Relaxed surfaces of Sc5Rh2Ga4 (Pbam)

Miller indices refer to the conventional cell with roughly a = 7.4 Å, b = 16.9 Å, c = 3.2 Å. A slab's termination, or an adsorbate's site, needn't be the most stable one. Unless it was free, the lattice is the bulk crystal's, which may come from another functional.

A (170) slab (40 Ga, 20 Rh and 50 Sc atoms), relaxed in r2SCAN with the first 34 atoms held:
110
Lattice="3.2718 0 0 0 53.925 0 0 0 25.1699" pbc="T T F"
Rh 1.636 12.489 10.665
Sc 0 24.792 10.748
Ga 1.636 52.474 10.726
Ga 1.636 33.169 10.868
Sc 0 41.33 10.939
Sc 0 45.182 10.938
Sc 0 17.553 11.972
Sc 0 21.405 11.971
Ga 1.636 29.566 12.041
Ga 1.636 10.261 12.183
Sc 0 37.943 12.161
Rh 1.636 50.246 12.245
Ga 1.636 15.018 12.268
Rh 1.636 23.508 12.318
Sc 0 3.173 12.481
Ga 1.636 26.497 12.503
Sc 0 7.89 12.585
Sc 0 34.853 12.585
Sc 0 12.608 12.689
Ga 1.636 43.209 12.667
Ga 1.636 0.763 12.902
Rh 1.636 19.46 12.925
Rh 1.636 46.197 12.852
Ga 1.636 5.519 12.987
Sc 0 31.763 13.009
Ga 1.636 40.139 13.129
Sc 0 48.301 13.199
Sc 0 52.153 13.198
Sc 0 24.524 14.232
Sc 0 28.376 14.231
Ga 1.636 36.537 14.302
Ga 1.636 17.232 14.444
Sc 0 44.914 14.421
Rh 1.636 3.292 14.505
Sc 0 3.696 7.56
Sc 0 7.738 7.647
Ga 1.636 15.311 7.573
Sc 0 24.242 7.717
Ga 1.636 50.373 7.707
Rh 1.636 36.211 7.849
Sc 0 43.257 7.929
Ga 1.636 1.294 7.975
Rh 1.636 9.916 7.962
Ga 1.636 12.502 8.027
Sc 0 47.895 8.141
Sc 0 52.689 8.115
Rh 1.636 5.634 8.344
Sc 0 17.679 8.331
Sc 0 20.969 8.34
Rh 1.636 32.363 8.429
Ga 1.636 45.616 8.446
Ga 1.636 26.316 8.531
Ga 1.636 29.115 8.478
Ga 1.636 40.853 8.501
Sc 0 38.119 8.713
Sc 0 34.456 8.887
Ga 1.636 22.74 9.716
Sc 0 10.457 9.836
Sc 0 14.453 9.845
Sc 0 31.028 9.833
Ga 1.636 3.259 9.912
Rh 1.636 43.281 9.872
Ga 1.636 8.021 9.995
Rh 1.636 16.598 10.01
Ga 1.636 19.378 10.159
Sc 0 50.148 10.25
Sc 0 0.885 10.435
Sc 0 5.627 10.388
Sc 0 27.823 10.436
Ga 1.636 36.331 10.431
Rh 1.636 39.168 10.506
Ga 1.636 47.727 10.653
Ga 1.636 21.979 14.517
Sc 0 14.896 14.735
Rh 1.636 30.538 14.664
Ga 1.636 33.375 14.739
Sc 0 41.882 14.734
Sc 0 10.154 14.782
Sc 0 19.558 14.92
Ga 1.636 50.328 15.011
Ga 1.636 7.76 15.175
Rh 1.636 53.107 15.16
Sc 0 1.328 15.325
Sc 0 5.323 15.334
Ga 1.636 12.522 15.258
Rh 1.636 26.425 15.298
Sc 0 38.678 15.337
Ga 1.636 46.966 15.454
Sc 0 35.25 16.283
Sc 0 31.587 16.457
Ga 1.636 43.39 16.639
Ga 1.636 24.09 16.724
Ga 1.636 28.853 16.669
Rh 1.636 37.342 16.741
Ga 1.636 40.591 16.692
Rh 1.636 10.147 16.826
Sc 0 48.737 16.83
Sc 0 52.027 16.839
Sc 0 21.811 17.029
Ga 1.636 3.279 17.143
Sc 0 17.017 17.055
Rh 1.636 5.865 17.207
Ga 1.636 14.487 17.195
Sc 0 26.449 17.241
Rh 1.636 33.495 17.32
Sc 0 8.043 17.522
Ga 1.636 19.333 17.463
Sc 0 45.464 17.453
Ga 1.636 0.47 17.597
Sc 0 12.085 17.609

A (210) slab (48 Ga, 24 Rh and 60 Sc atoms), relaxed in r2SCAN with the first 54 atoms held:
132
Lattice="3.2718 0 0 0 68.1298 0 0 0 25.821" pbc="T T F"
Ga 1.636 16.817 11.028
Ga 1.636 50.882 11.028
Sc 0 19.397 11.121
Ga 1.636 26.761 11.068
Sc 0 53.462 11.121
Ga 1.636 60.826 11.068
Ga 1.636 12.033 11.174
Ga 1.636 21.977 11.215
Ga 1.636 46.098 11.174
Ga 1.636 56.042 11.215
Ga 1.636 30.61 11.742
Ga 1.636 64.675 11.742
Rh 1.636 33.286 11.935
Rh 1.636 67.351 11.935
Sc 0 24.467 12.042
Sc 0 58.532 12.042
Sc 0 1.224 12.248
Sc 0 35.289 12.248
Sc 0 6.273 12.298
Rh 1.636 14.469 12.328
Sc 0 40.338 12.298
Rh 1.636 48.534 12.328
Ga 1.636 3.782 12.379
Sc 0 9.766 12.367
Ga 1.636 37.847 12.379
Sc 0 43.831 12.367
Sc 0 28.307 12.911
Sc 0 62.372 12.911
Ga 1.636 18.768 13.443
Ga 1.636 52.833 13.443
Rh 1.636 8.08 13.493
Sc 0 12.783 13.454
Sc 0 16.277 13.523
Rh 1.636 42.145 13.493
Sc 0 46.848 13.454
Sc 0 50.342 13.523
Sc 0 21.326 13.573
Sc 0 55.391 13.573
Sc 0 32.148 13.779
Sc 0 66.213 13.779
Rh 1.636 23.329 13.886
Rh 1.636 57.394 13.886
Ga 1.636 26.005 14.079
Ga 1.636 60.07 14.079
Ga 1.636 0.572 14.606
Ga 1.636 10.517 14.647
Ga 1.636 34.637 14.606
Ga 1.636 44.582 14.647
Sc 0 3.153 14.7
Sc 0 37.218 14.7
Ga 1.636 5.733 14.793
Ga 1.636 29.853 14.753
Ga 1.636 39.798 14.793
Ga 1.636 63.918 14.753
Sc 0 1.517 7.551
Ga 1.636 67.297 7.684
Ga 1.636 4.031 7.77
Ga 1.636 8.786 7.77
Ga 1.636 62.361 7.755
Sc 0 6.552 8.415
Ga 1.636 12.785 8.433
Rh 1.636 15.448 8.422
Rh 1.636 49.531 8.427
Ga 1.636 46.773 8.455
Sc 0 17.445 8.629
Sc 0 51.51 8.641
Rh 1.636 64.789 8.599
Sc 0 60.063 8.721
Ga 1.636 19.986 8.774
Sc 0 40.937 8.802
Ga 1.636 54.123 8.817
Sc 0 22.332 8.85
Sc 0 25.918 8.856
Rh 1.636 30.678 8.898
Sc 0 56.481 8.869
Sc 0 10.523 9.263
Sc 0 44.573 9.288
Rh 1.636 24.254 9.794
Rh 1.636 58.359 9.838
Ga 1.636 0.907 9.87
Sc 0 29.055 9.893
Ga 1.636 35.026 9.882
Sc 0 37.502 9.892
Sc 0 63.182 9.879
Sc 0 66.469 9.986
Sc 0 3.456 10.062
Sc 0 32.421 10.051
Rh 1.636 5.466 10.186
Sc 0 14.495 10.239
Rh 1.636 39.552 10.197
Sc 0 48.544 10.236
Ga 1.636 8.147 10.506
Ga 1.636 42.313 10.599
Ga 1.636 14.302 15.222
Ga 1.636 48.468 15.315
Sc 0 8.07 15.585
Rh 1.636 17.062 15.625
Sc 0 42.12 15.582
Rh 1.636 51.149 15.635
Sc 0 24.194 15.77
Sc 0 53.158 15.759
Sc 0 58.275 15.835
Sc 0 19.112 15.929
Ga 1.636 21.589 15.939
Sc 0 27.559 15.928
Sc 0 61.562 15.942
Rh 1.636 32.36 16.028
Ga 1.636 55.708 15.951
Rh 1.636 66.385 15.983
Sc 0 12.042 16.533
Sc 0 46.091 16.558
Rh 1.636 25.937 16.923
Sc 0 0.134 16.952
Ga 1.636 2.492 17.004
Sc 0 15.678 17.019
Sc 0 30.696 16.965
Sc 0 34.283 16.971
Ga 1.636 36.628 17.047
Sc 0 64.682 17.1
Sc 0 5.105 17.18
Sc 0 39.17 17.192
Rh 1.636 59.955 17.222
Rh 1.636 7.084 17.394
Ga 1.636 9.841 17.366
Rh 1.636 41.166 17.399
Ga 1.636 43.83 17.388
Sc 0 50.063 17.406
Ga 1.636 47.829 18.051
Ga 1.636 52.584 18.051
Ga 1.636 57.448 18.137
Ga 1.636 62.383 18.066
Sc 0 55.097 18.27
